Relaxed point defects in In2Ge2O7 (Fd-3m)

Each is one defect in a periodic cell, named by the atoms that it adds and removes. Nearby atoms may have rearranged, and its site needn't be the most stable one. Unless it was free, the lattice is the bulk crystal's, which may come from another functional.

One O vacancy (Ge16In16O55, charge +2), loosely relaxed in r2SCAN:
87
Lattice="0 9.7381 0 -9.7381 0 0 0 0 9.7381" pbc="T T T"
In -9.728 0.007 0.005
Ge -2.418 2.432 0.001
Ge -7.304 7.323 0.015
O -1.227 3.667 0.772
O -6.101 8.685 0.843
O -8.453 1.216 1.216
O -1.629 1.22 1.217
O -3.685 3.159 1.206
O -8.511 4.114 1.178
O -6.492 6.083 1.214
O -3.638 6.083 1.214
O -0.766 6.09 1.215
O -3.668 9.003 1.21
O -8.502 8.057 1.259
O -6.111 3.48 1.591
O -1.214 8.513 1.662
Ge -2.416 0.001 2.429
In -9.728 2.426 2.425
Ge -7.305 4.845 2.417
In -2.383 4.904 2.437
Ge -0.008 7.279 2.446
In -4.85 7.285 2.47
In -7.453 9.637 2.535
Ge -4.803 2.554 2.553
O -3.683 1.208 3.153
O -8.513 6.063 3.205
O -6.107 1.588 3.486
O -8.071 3.603 3.605
O -1.204 3.644 3.642
O -6.066 5.569 3.613
O -1.228 6.519 3.649
O -3.198 8.526 3.637
O -1.224 0.773 3.664
O -4.029 3.691 3.69
O -9.002 8.487 3.687
O -6.1 8.481 3.686
O -8.509 1.177 4.115
O -3.673 6.105 4.108
Ge -7.305 2.416 4.847
In -2.383 2.439 4.903
Ge -4.873 4.885 4.885
In 0 4.864 4.864
In -7.322 7.284 4.89
Ge -2.44 7.298 4.87
In -4.847 9.697 4.879
Ge -0.012 9.726 4.895
O -6.065 3.611 5.57
O -1.232 8.521 5.653
O -6.493 1.214 6.085
O -3.638 1.216 6.081
O -0.767 1.218 6.087
O -8.512 3.205 6.065
O -3.671 4.11 6.103
O -8.544 6.085 6.085
O -5.699 6.083 6.084
O -1.672 6.087 6.085
O -3.677 8.059 6.059
O -8.519 8.967 6.111
O -1.226 3.652 6.518
O -6.071 8.552 6.595
Ge -7.305 0.015 7.324
Ge -0.01 2.447 7.279
In -4.851 2.471 7.286
In -7.322 4.89 7.284
Ge -2.438 4.873 7.297
Ge -4.874 7.282 7.281
In -0.003 7.306 7.306
In -2.386 9.735 7.267
O -8.506 1.257 8.058
O -3.675 6.063 8.057
O -1.22 1.662 8.51
O -3.198 3.639 8.524
O -9.003 3.686 8.488
O -6.1 3.687 8.481
O -1.229 5.655 8.519
O -4.03 8.477 8.471
O -1.205 8.528 8.527
O -6.069 6.596 8.554
O -8.068 8.568 8.569
O -6.104 0.84 8.685
O -3.675 1.216 9.006
O -8.515 6.109 8.967
In -7.452 2.535 9.636
Ge -4.799 9.612 9.611
In -4.846 4.88 9.695
Ge -0.012 4.896 9.725
In -2.386 7.271 9.735

One Ge vacancy (Ge15In16O56, charge -4), relaxed in r2SCAN:
87
Lattice="0 9.7381 0 -9.7381 0 0 0 0 9.7381" pbc="T T T"
In -9.737 -0.001 0.001
Ge -4.868 -0.001 0
Ge -2.436 2.436 0
In -7.286 2.452 0.01
In -4.867 4.868 0
Ge 0 4.869 0.001
Ge -7.301 7.301 0
O -1.198 3.631 0.786
O -6.105 8.539 0.785
O -8.517 1.22 1.221
O -5.637 1.222 1.225
O -1.661 1.209 1.209
O -3.69 3.172 1.151
O -8.514 4.101 1.224
O -6.564 6.048 1.151
O -3.664 6.074 1.188
O -0.786 6.105 1.2
O -8.528 8.075 1.209
O -3.631 8.952 1.199
O -6.088 3.649 1.679
O -1.208 8.529 1.664
Ge -2.436 0 2.437
Ge 0.001 7.301 2.437
In -7.284 0.01 2.452
In -9.727 2.452 2.452
Ge -4.838 2.456 2.457
Ge -7.281 4.899 2.457
In -2.579 4.869 2.579
In -4.87 7.158 2.579
O -3.689 1.151 3.173
O -8.587 6.047 3.173
O -1.197 0.786 3.632
O -3.978 3.584 3.584
O -6.154 5.759 3.585
O -8.951 8.539 3.633
O -6.087 1.678 3.651
O -8.058 3.65 3.651
O -1.188 3.664 3.664
O -1.15 6.566 3.692
O -6.072 8.55 3.664
O -3.171 8.588 3.692
O -3.583 6.155 3.978
O -8.513 1.223 4.1
Ge -2.455 7.282 4.84
Ge -9.737 0 4.869
Ge -7.28 2.457 4.899
In -2.578 2.577 4.867
In 0 4.868 4.87
In -7.16 7.16 4.867
In -4.868 9.737 4.87
O -1.222 8.515 5.639
O -6.152 3.585 5.759
O -6.564 1.152 6.049
O -8.585 3.172 6.048
O -3.663 1.187 6.074
O -0.785 1.2 6.105
O -8.549 6.074 6.074
O -1.678 6.089 6.089
O -3.648 8.06 6.089
O -8.538 8.952 6.106
O -3.581 3.977 6.152
O -5.759 6.157 6.151
O -1.148 3.693 6.567
O -6.045 8.589 6.567
In -4.867 2.579 7.157
In -7.156 4.871 7.158
Ge -7.3 0 7.302
Ge -9.737 2.437 7.302
Ge -2.456 4.839 7.281
Ge -4.899 7.282 7.281
In -0.009 7.286 7.287
In -2.45 9.729 7.286
O -8.529 1.208 8.075
O -3.651 6.086 8.057
O -6.106 0.786 8.541
O -1.209 1.662 8.529
O -8.951 3.632 8.541
O -6.073 3.664 8.549
O -1.224 5.638 8.516
O -8.075 8.528 8.529
O -4.1 8.513 8.516
O -1.22 8.518 8.519
O -3.173 3.689 8.587
O -6.049 6.563 8.585
O -3.631 1.197 8.952
O -8.54 6.107 8.953
In -2.452 7.286 9.728

One Ge vacancy (Ge15In16O56, charge -3, atomic moments summing to 0.9 μB), loosely relaxed in r2SCAN:
87
Lattice="0 9.7381 0 -9.7381 0 0 0 0 9.7381" pbc="T T T"
In -9.737 -0.001 0.001
Ge -2.434 2.434 0
In -7.284 2.454 0.012
In -4.867 4.867 -0.001
Ge 0 4.869 0
Ge -7.303 7.303 0
Ge -4.868 9.737 0
O -1.205 3.64 0.786
O -6.097 8.531 0.785
O -8.516 1.22 1.22
O -5.637 1.224 1.224
O -1.658 1.212 1.211
O -3.678 3.18 1.165
O -8.513 4.1 1.224
O -6.556 6.06 1.165
O -3.66 6.076 1.184
O -0.786 6.097 1.207
O -8.525 8.078 1.212
O -3.639 8.952 1.206
O -6.081 3.655 1.681
O -1.21 8.527 1.66
Ge -2.433 0 2.434
Ge -9.737 7.303 2.434
In -7.283 0.014 2.453
In -9.724 2.454 2.453
Ge -4.847 2.459 2.461
Ge -7.278 4.889 2.461
In -2.546 4.871 2.551
In -4.866 7.19 2.55
O -3.678 1.164 3.179
O -8.573 6.059 3.179
O -1.204 0.787 3.64
O -3.966 3.588 3.591
O -6.15 5.771 3.592
O -8.95 8.532 3.641
O -6.082 1.678 3.656
O -8.058 3.655 3.656
O -1.183 3.661 3.661
O -1.162 6.559 3.68
O -6.076 8.554 3.661
O -3.178 8.575 3.68
O -3.589 6.149 3.97
O -8.512 1.224 4.101
Ge -2.459 7.278 4.848
Ge -9.737 0 4.869
Ge -7.276 2.461 4.891
In -2.543 2.543 4.867
In -9.737 4.868 4.87
In -7.196 7.196 4.868
In -4.867 9.737 4.87
O -1.223 8.514 5.638
O -6.147 3.591 5.767
O -6.557 1.165 6.061
O -3.659 1.183 6.078
O -0.786 1.207 6.097
O -8.572 3.179 6.06
O -3.587 3.967 6.143
O -8.553 6.077 6.078
O -1.678 6.084 6.083
O -5.772 6.154 6.145
O -3.654 8.059 6.083
O -8.531 8.952 6.098
O -1.161 3.681 6.559
O -6.057 8.576 6.56
In -4.87 2.548 7.186
In -7.189 4.867 7.188
Ge -7.303 0 7.305
Ge 0.001 2.435 7.304
Ge -2.459 4.848 7.276
Ge -4.889 7.279 7.277
In -0.012 7.284 7.286
In -2.452 9.726 7.286
O -8.527 1.21 8.078
O -3.657 6.08 8.056
O -6.097 0.786 8.533
O -1.211 1.659 8.526
O -8.952 3.64 8.533
O -1.226 5.637 8.515
O -8.078 8.526 8.527
O -4.099 8.511 8.516
O -1.219 8.517 8.519
O -6.076 3.661 8.553
O -3.181 3.677 8.571
O -6.061 6.556 8.571
O -3.639 1.205 8.953
O -8.533 6.098 8.954
In -2.453 7.284 9.726

One In vacancy (Ge16In15O56, charge -3), loosely relaxed in r2SCAN:
87
Lattice="0 9.7381 0 -9.7381 0 0 0 0 9.7381" pbc="T T T"
In -2.345 7.395 0.057
O -1.231 3.672 0.754
O -6.066 8.508 0.753
O -8.493 1.245 1.24
O -5.622 1.214 1.206
O -3.673 3.247 1.208
O -8.526 4.115 1.209
O -6.491 6.065 1.209
O -3.621 6.117 1.2
O -0.754 6.069 1.23
O -3.669 8.985 1.229
O -1.778 1.312 1.308
O -8.426 7.959 1.31
O -6.09 3.648 1.675
O -1.311 8.427 1.779
In -0.056 2.347 2.341
In -7.393 9.68 2.343
Ge -2.427 0.001 2.426
Ge -4.88 2.432 2.428
Ge -7.306 4.858 2.428
In -2.416 4.872 2.415
Ge -9.737 7.31 2.427
In -4.867 7.32 2.415
O -3.674 1.212 3.242
O -8.525 6.064 3.244
O -6.091 1.677 3.642
O -8.06 3.646 3.643
O -1.201 3.624 3.619
O -6.115 8.536 3.62
O -1.231 0.757 3.668
O -4.092 3.654 3.651
O -6.082 5.645 3.651
O -1.21 6.493 3.674
O -8.982 8.507 3.668
O -3.245 8.527 3.672
O -8.525 1.212 4.112
O -3.652 6.084 4.091
Ge 0 0.001 4.867
Ge -7.305 2.431 4.853
In -2.418 2.42 4.865
In -9.736 4.871 4.867
Ge -4.868 4.869 4.867
In -7.319 7.32 4.867
Ge -2.43 7.309 4.879
In -4.866 9.737 4.868
O -6.082 3.653 5.641
O -1.213 8.529 5.623
O -6.49 1.211 6.059
O -3.619 1.203 6.113
O -0.754 1.234 6.067
O -8.524 3.247 6.06
O -3.651 4.094 6.081
O -8.534 6.117 6.115
O -5.644 6.083 6.082
O -1.676 6.094 6.091
O -3.648 8.06 6.087
O -8.506 8.983 6.067
O -1.209 3.677 6.49
O -6.063 8.526 6.49
Ge -7.307 0.001 7.306
Ge -9.735 2.432 7.307
In -4.867 2.42 7.315
In -7.318 4.87 7.318
Ge -2.429 4.882 7.305
Ge -4.856 7.307 7.305
In -2.338 0.066 7.393
In -9.676 7.395 7.391
O -8.423 1.314 7.954
O -3.645 6.092 8.058
O -1.307 1.783 8.426
O -7.956 8.43 8.426
O -6.064 0.757 8.501
O -6.113 3.623 8.532
O -8.979 3.673 8.503
O -3.244 3.676 8.524
O -1.21 5.626 8.525
O -6.062 6.493 8.525
O -4.112 8.527 8.524
O -1.241 8.496 8.493
O -3.666 1.233 8.978
O -8.505 6.071 8.981
Ge -4.866 0.001 9.734
In -7.388 2.343 9.676
Ge -2.427 2.431 9.736
Ge -9.736 4.871 9.736
In -4.868 4.87 9.736
Ge -7.308 7.311 9.736

One In vacancy (Ge16In15O56, charge -2, atomic moments summing to 0.9 μB), loosely relaxed in r2SCAN:
87
Lattice="0 9.7381 0 -9.7381 0 0 0 0 9.7381" pbc="T T T"
In -2.355 7.384 0.037
O -1.23 3.666 0.759
O -6.071 8.508 0.759
O -8.492 1.245 1.242
O -5.618 1.215 1.208
O -3.67 3.238 1.212
O -8.523 4.12 1.21
O -6.5 6.068 1.213
O -3.624 6.114 1.197
O -0.758 6.076 1.229
O -3.661 8.98 1.228
O -1.772 1.296 1.292
O -8.442 7.967 1.292
O -6.086 3.652 1.677
O -1.292 8.446 1.773
Ge -2.438 0.004 2.437
Ge -4.88 2.431 2.432
In -0.038 2.359 2.356
Ge -7.306 4.858 2.433
In -2.422 4.872 2.421
Ge -9.734 7.3 2.437
In -4.866 7.315 2.421
In -7.379 9.699 2.358
O -3.668 1.215 3.237
O -8.522 6.07 3.238
O -6.088 1.675 3.648
O -1.201 3.628 3.622
O -8.062 3.651 3.649
O -6.11 8.536 3.622
O -1.229 0.762 3.662
O -4.092 3.654 3.65
O -6.083 5.645 3.651
O -1.214 6.502 3.667
O -8.976 8.509 3.663
O -3.236 8.523 3.665
O -8.525 1.213 4.117
O -3.651 6.085 4.091
Ge -9.737 0.001 4.867
Ge -7.304 2.433 4.854
In -2.421 2.425 4.865
In -9.736 4.87 4.867
Ge -4.867 4.87 4.867
In -7.313 7.317 4.866
Ge -2.431 7.307 4.88
In -4.867 9.737 4.867
O -6.082 3.653 5.64
O -1.212 8.528 5.617
O -6.499 1.215 6.065
O -3.624 1.204 6.111
O -0.759 1.232 6.072
O -8.52 3.239 6.067
O -3.65 4.095 6.081
O -8.533 6.114 6.111
O -5.643 6.085 6.082
O -1.673 6.09 6.084
O -3.65 8.064 6.082
O -8.507 8.978 6.072
O -1.212 3.672 6.496
O -6.068 8.523 6.497
In -4.869 2.425 7.312
Ge 0 2.441 7.296
In -7.312 4.869 7.312
Ge -2.428 4.882 7.3
Ge -4.856 7.308 7.3
Ge -7.297 9.737 7.296
In -2.352 0.043 7.379
In -9.697 7.383 7.378
O -8.442 1.296 7.961
O -3.649 6.089 8.056
O -1.292 1.775 8.442
O -7.964 8.446 8.443
O -6.071 0.761 8.503
O -6.111 3.626 8.535
O -8.976 3.666 8.505
O -3.235 3.672 8.521
O -1.212 5.621 8.524
O -6.066 6.503 8.521
O -4.117 8.525 8.523
O -1.241 8.496 8.493
O -3.662 1.232 8.973
O -8.505 6.075 8.974
Ge -4.867 0.001 9.735
In -7.379 2.358 9.695
Ge -2.436 2.439 9.736
Ge -9.737 4.871 9.736
In -4.867 4.87 9.735
Ge -7.299 7.302 9.736

One interstitial O atom (Ge16In16O57, charge -2), loosely relaxed in r2SCAN:
89
Lattice="0 9.7381 0 -9.7381 0 0 0 0 9.7381" pbc="T T T"
In -9.684 0.054 0.022
Ge -2.457 2.488 0.023
Ge -7.251 7.28 0.022
In -7.291 2.448 0.059
In -4.784 4.956 0.114
O -1.304 3.787 0.763
O -5.952 8.434 0.762
O -3.341 6.386 0.906
O -0.62 6.235 1.066
O -3.509 9.11 1.073
O -1.607 1.311 1.245
O -8.427 8.134 1.244
O -5.653 1.125 1.261
O -8.507 1.231 1.274
O -3.699 3.049 1.264
O -8.612 4.084 1.261
O -6.694 6.039 1.261
O -1.102 8.637 1.634
O -6.331 3.406 1.796
O -4.627 5.122 2.196
In -2.547 4.957 2.349
In -4.772 7.204 2.339
Ge -2.418 0.023 2.402
In -0.038 2.474 2.441
Ge -9.715 7.32 2.401
In -7.265 9.7 2.443
Ge -4.922 2.387 2.487
Ge -7.35 4.817 2.487
O -3.696 1.124 3.217
O -8.614 6.041 3.216
O -1.305 6.54 3.513
O -3.196 8.434 3.516
O -1.324 3.689 3.614
O -6.047 8.415 3.613
O -1.252 0.776 3.682
O -6.143 1.55 3.71
O -8.19 3.593 3.709
O -8.962 8.484 3.681
O -4.231 3.405 3.898
O -6.336 5.503 3.903
O -8.56 1.176 4.143
O -3.696 6.04 4.262
In -0.036 4.86 4.827
Ge -2.455 7.281 4.816
In -4.879 9.701 4.829
Ge -7.358 2.38 4.924
In -2.493 2.448 4.857
Ge -4.921 4.816 4.916
In -7.288 7.244 4.855
Ge -0.024 9.712 4.878
O -1.243 8.493 5.584
O -6.142 3.593 5.755
O -1.601 6.057 5.99
O -3.679 8.135 5.991
O -6.577 1.176 6.127
O -3.71 1.232 6.071
O -0.803 1.178 6.123
O -8.561 3.161 6.128
O -8.505 6.027 6.07
O -8.558 8.933 6.123
O -3.695 4.085 6.178
O -5.651 6.041 6.18
O -1.254 3.618 6.527
O -6.118 8.483 6.527
In -2.458 0.054 7.247
In -9.682 7.279 7.246
Ge -0.025 2.423 7.328
In -4.877 2.475 7.342
In -7.262 4.86 7.34
Ge -2.417 4.9 7.279
Ge -4.836 7.32 7.28
Ge -7.314 9.712 7.327
O -3.499 6.237 7.922
O -8.561 1.176 8.106
O -1.1 5.664 8.403
O -4.07 8.637 8.405
O -1.085 8.652 8.386
O -1.246 1.716 8.546
O -8.021 8.492 8.545
O -6.119 0.775 8.557
O -8.963 3.617 8.558
O -6.049 3.689 8.627
O -3.199 3.788 8.608
O -5.947 6.54 8.609
O -3.681 1.312 8.911
O -8.425 6.056 8.906
In -2.248 7.481 9.547
Ge -4.838 0.022 9.721
Ge -9.714 4.899 9.72

One interstitial O atom (Ge16In16O57, charge -1, atomic moments summing to 0.9 μB), loosely relaxed in r2SCAN:
89
Lattice="0 9.7381 0 -9.7381 0 0 0 0 9.7381" pbc="T T T"
In -9.699 0.038 0.011
Ge -2.456 2.469 0.02
In -4.809 4.932 0.025
Ge -7.272 7.282 0.018
In -7.295 2.443 0.052
O -1.284 3.75 0.766
O -5.989 8.453 0.764
O -3.407 6.315 0.971
O -0.677 6.187 1.113
O -3.555 9.053 1.119
O -1.624 1.281 1.238
O -8.593 4.085 1.25
O -6.661 6.05 1.246
O -8.458 8.118 1.237
O -5.65 1.145 1.25
O -8.514 1.225 1.258
O -3.686 3.089 1.25
O -1.14 8.599 1.635
O -6.258 3.48 1.762
O -4.58 5.179 2.152
Ge -2.42 0.015 2.412
In -0.024 2.449 2.45
In -2.452 4.935 2.371
Ge -9.722 7.317 2.411
In -4.792 7.302 2.359
Ge -4.908 2.387 2.474
Ge -7.352 4.829 2.473
In -7.29 9.715 2.45
O -3.685 1.145 3.215
O -8.592 6.053 3.216
O -1.288 3.67 3.631
O -1.284 6.537 3.551
O -6.064 8.45 3.629
O -3.198 8.454 3.553
O -1.242 0.772 3.674
O -6.129 1.577 3.695
O -8.162 3.607 3.694
O -8.965 8.495 3.673
O -4.197 3.479 3.824
O -6.26 5.532 3.825
O -8.55 1.185 4.132
O -3.68 6.052 4.23
Ge -2.453 7.283 4.839
Ge -7.339 2.398 4.905
In -2.487 2.444 4.86
Ge -4.907 4.83 4.918
In -0.023 4.852 4.852
In -7.29 7.248 4.856
In -4.886 9.713 4.854
Ge -0.019 9.717 4.879
O -1.237 8.498 5.598
O -6.128 3.608 5.727
O -1.615 6.064 6.022
O -3.672 8.121 6.022
O -6.566 1.187 6.118
O -3.694 1.225 6.078
O -0.797 1.189 6.112
O -8.55 3.172 6.118
O -8.511 6.044 6.075
O -8.546 8.939 6.111
O -3.685 4.086 6.159
O -5.65 6.053 6.158
O -1.245 3.625 6.531
O -6.11 8.493 6.53
In -2.444 0.039 7.265
Ge -0.02 2.422 7.323
In -4.885 2.451 7.327
In -7.288 4.852 7.325
Ge -2.42 4.89 7.287
In -9.697 7.292 7.263
Ge -4.846 7.318 7.287
Ge -7.315 9.718 7.322
O -3.545 6.193 7.979
O -8.55 1.188 8.101
O -1.138 5.663 8.441
O -4.072 8.6 8.443
O -1.119 8.617 8.423
O -6.112 0.771 8.547
O -1.242 1.702 8.541
O -8.967 3.624 8.547
O -8.036 8.496 8.539
O -6.067 3.671 8.592
O -3.203 3.752 8.588
O -5.984 6.536 8.588
O -3.675 1.282 8.927
O -8.457 6.063 8.92
In -2.293 7.437 9.59
Ge -4.849 0.016 9.722
Ge -9.722 4.889 9.722

One interstitial Ge atom (Ge17In16O56, charge +4), loosely relaxed in r2SCAN:
89
Lattice="0 9.7381 0 -9.7381 0 0 0 0 9.7381" pbc="T T T"
Ge -2.439 2.499 0.1
O -6.014 8.537 0.622
O -1.079 3.655 0.838
O -3.574 8.909 1.013
O -8.336 4.108 1.119
O -6.425 6.105 1.14
O -8.563 1.238 1.196
O -5.72 1.202 1.157
O -0.551 6.152 1.173
O -8.407 8.138 1.205
O -1.72 1.209 1.253
O -3.67 5.862 1.406
O -1.133 8.507 1.606
O -3.48 3.151 1.695
O -5.821 3.74 1.787
In -4.903 7.551 2.209
In -7.386 0.016 2.44
Ge -7.288 4.908 2.393
In -1.801 5.008 2.365
Ge -9.578 7.377 2.427
Ge -2.429 9.61 2.396
Ge -4.916 2.097 2.495
In -0.06 2.317 2.488
Ge -4.412 4.622 2.615
O -3.837 0.83 3.212
O -8.268 6.242 3.172
O -3.119 8.126 3.361
O -5.77 5.517 3.502
O -6.262 1.581 3.619
O -8.064 3.736 3.628
O -6.12 8.505 3.602
O -8.97 8.614 3.638
O -1.364 0.709 3.685
O -1.19 3.576 3.738
O -1.002 6.491 3.691
O -4.311 3.328 3.955
O -8.68 1.299 4.11
O -3.422 5.576 4.097
Ge -2.41 7.216 4.806
Ge -0.089 0.011 4.871
In -2.428 2.388 4.937
Ge -7.417 2.471 4.856
In -7.377 7.422 4.898
In -5.012 9.731 4.935
In -0.045 4.806 5.015
Ge -4.893 4.809 5.159
O -1.282 8.491 5.594
O -6.249 3.713 5.719
O -3.754 8.021 5.835
O -5.677 6.183 6.011
O -3.732 1.228 6.088
O -0.864 1.205 6.111
O -6.636 1.265 6.064
O -8.661 3.207 6.057
O -8.548 6.121 6.071
O -1.718 6.061 6.105
O -8.598 9.002 6.069
O -3.816 4.09 6.429
O -6.158 8.58 6.476
O -1.348 3.635 6.604
In -2.433 0.041 7.25
Ge -4.869 7.426 7.201
Ge -7.391 0.035 7.276
In -4.995 2.379 7.338
Ge -0.096 2.433 7.32
In -7.391 4.865 7.295
In -0.018 7.353 7.267
Ge -2.438 4.909 7.427
O -8.612 1.223 8.062
O -3.594 6.286 8.111
O -4.107 8.759 8.268
O -6.066 6.633 8.412
O -6.166 0.817 8.479
O -8.993 3.654 8.472
O -6.14 3.687 8.542
O -8.11 8.537 8.484
O -1.224 8.57 8.471
O -1.306 1.715 8.56
O -1.168 5.696 8.56
O -3.167 3.908 8.87
O -8.439 6.083 8.919
O -3.777 1.452 9.05
In -4.916 5.107 9.452
Ge -4.872 0.064 9.613
In -7.389 2.401 9.637
In -0.029 0.037 9.7
Ge -9.616 4.873 9.69
In -2.339 7.322 9.717
Ge -7.282 7.351 9.665

One interstitial Ge atom (Ge17In16O56, charge +2), loosely relaxed in r2SCAN:
89
Lattice="0 9.7381 0 -9.7381 0 0 0 0 9.7381" pbc="T T T"
In -7.381 2.396 0.006
Ge -0.061 4.808 -0.001
Ge -7.367 7.24 0.011
In -2.473 7.226 0.006
Ge -4.946 9.662 0.03
O -1.371 3.502 0.281
O -6.154 8.453 0.787
O -1.846 1.124 0.943
O -3.743 3.024 0.946
O -8.587 1.189 1.245
O -6.584 6.037 1.217
O -3.681 6.021 1.245
O -8.57 8.023 1.217
O -5.684 1.136 1.284
O -8.665 4.043 1.329
O -0.826 5.942 1.329
O -3.733 8.923 1.284
O -6.167 3.606 1.618
O -1.263 8.439 1.616
Ge -2.174 2.691 1.931
Ge -4.952 2.451 2.402
Ge -7.326 4.872 2.447
Ge -9.735 7.281 2.447
In -4.952 7.275 2.393
In -7.333 9.655 2.393
Ge -2.418 9.653 2.402
In -9.416 2.493 2.766
In -2.377 5.191 2.765
O -3.371 1.497 2.971
O -8.559 6.048 3.26
O -1.05 0.729 3.43
O -4.138 3.819 3.431
O -7.884 3.645 3.73
O -6.105 5.671 3.654
O -1.225 6.725 3.729
O -8.936 8.502 3.654
O -6.086 8.521 3.658
O -5.867 1.644 3.77
O -3.226 8.74 3.769
O -1.041 3.831 3.894
O -8.315 1.171 4.096
O -3.698 6.292 4.096
Ge -9.694 0.032 4.819
Ge -4.837 4.914 4.819
Ge -7.143 2.429 4.926
In -7.292 7.315 4.88
Ge -2.441 7.465 4.926
In -4.907 9.701 4.941
In -2.308 2.562 5.031
In -9.644 4.966 5.06
O -5.875 3.588 5.668
O -1.282 8.733 5.668
O -0.576 1.479 5.792
O -3.392 4.294 5.793
O -3.621 1.25 6.008
O -5.63 6.048 6.094
O -8.561 8.977 6.095
O -6.518 1.169 6.151
O -8.34 3.257 6.151
O -8.446 6.161 6.198
O -1.613 6.268 6.151
O -3.701 8.09 6.15
O -6.129 8.479 6.565
O -1.092 3.778 6.652
Ge -9.654 2.449 7.247
Ge -2.421 4.954 7.248
In -4.993 2.312 7.279
Ge -4.926 7.253 7.337
In -2.558 9.615 7.279
Ge -7.355 9.682 7.337
In -7.266 4.861 7.371
In -0.009 7.341 7.371
O -8.577 1.168 8.075
O -3.701 6.032 8.075
O -1.299 1.508 8.174
O -3.363 3.572 8.176
O -6.144 6.473 8.534
O -8.135 8.463 8.534
O -6.193 0.696 8.599
O -8.933 3.598 8.568
O -6.104 3.587 8.558
O -1.27 5.676 8.567
O -4.173 8.416 8.598
O -1.282 8.505 8.558
O -3.776 1.095 8.782
O -8.577 6.03 9.027
Ge -2.526 2.344 9.188
In -4.9 4.848 9.729
In -0.021 9.708 9.73

One interstitial Ge atom (Ge17In16O56, charge +3, atomic moments summing to 0.9 μB), loosely relaxed in r2SCAN:
89
Lattice="0 9.7381 0 -9.7381 0 0 0 0 9.7381" pbc="T T T"
Ge -2.444 2.462 0.088
O -6.039 8.552 0.642
O -1.08 3.629 0.84
O -3.604 8.983 1.042
O -5.748 1.212 1.144
O -8.303 4.089 1.115
O -8.56 1.232 1.193
O -1.67 1.157 1.219
O -6.449 6.112 1.152
O -3.672 6.077 1.209
O -0.499 6.096 1.221
O -8.428 8.13 1.216
O -3.516 2.972 1.574
O -1.163 8.456 1.611
O -5.777 3.759 1.791
In -4.895 7.561 2.208
In -1.861 5.025 2.329
In -7.387 0.008 2.431
Ge -7.252 4.904 2.398
Ge -9.592 7.35 2.444
Ge -2.428 9.609 2.401
Ge -4.909 2.095 2.476
In -0.056 2.332 2.476
Ge -4.319 4.628 2.603
O -3.833 0.839 3.231
O -8.261 6.224 3.202
O -3.135 8.155 3.395
O -5.727 5.512 3.495
O -6.251 1.584 3.612
O -8.044 3.726 3.618
O -6.126 8.505 3.606
O -8.979 8.603 3.641
O -1.351 0.719 3.67
O -1.183 3.589 3.726
O -1.033 6.482 3.698
O -4.26 3.341 3.947
O -8.673 1.294 4.103
O -3.462 5.714 4.317
Ge -7.409 2.467 4.85
Ge -2.43 7.216 4.844
Ge -0.091 0.012 4.867
In -2.427 2.397 4.924
In -7.38 7.418 4.901
In -4.999 9.724 4.924
In -0.042 4.824 4.989
Ge -4.883 4.831 5.17
O -1.294 8.511 5.593
O -6.234 3.704 5.709
O -3.755 8.064 5.882
O -8.656 3.211 6.046
O -5.724 6.17 6.043
O -3.729 1.228 6.077
O -0.862 1.213 6.1
O -6.638 1.258 6.057
O -8.548 6.119 6.075
O -8.606 8.996 6.072
O -1.656 6.095 6.161
O -3.815 4.067 6.436
O -6.163 8.582 6.481
O -1.339 3.642 6.593
Ge -4.884 7.417 7.209
Ge -7.399 0.031 7.275
In -2.451 0.045 7.251
In -4.992 2.382 7.324
Ge -0.093 2.436 7.309
In -7.386 4.868 7.292
In -0.033 7.331 7.281
Ge -2.43 4.904 7.43
O -3.613 6.257 8.044
O -8.612 1.224 8.057
O -4.11 8.714 8.317
O -6.063 6.642 8.442
O -6.166 0.815 8.467
O -1.303 1.712 8.539
O -8.992 3.653 8.468
O -6.136 3.689 8.536
O -8.117 8.536 8.493
O -1.237 8.571 8.472
O -1.182 5.691 8.603
O -3.16 3.894 8.866
O -8.443 6.076 8.918
O -3.763 1.411 8.986
In -4.904 5.108 9.449
Ge -4.884 0.071 9.62
In -7.385 2.403 9.637
In -0.039 0.026 9.715
Ge -9.614 4.858 9.708
Ge -7.293 7.345 9.681
In -2.408 7.348 9.694
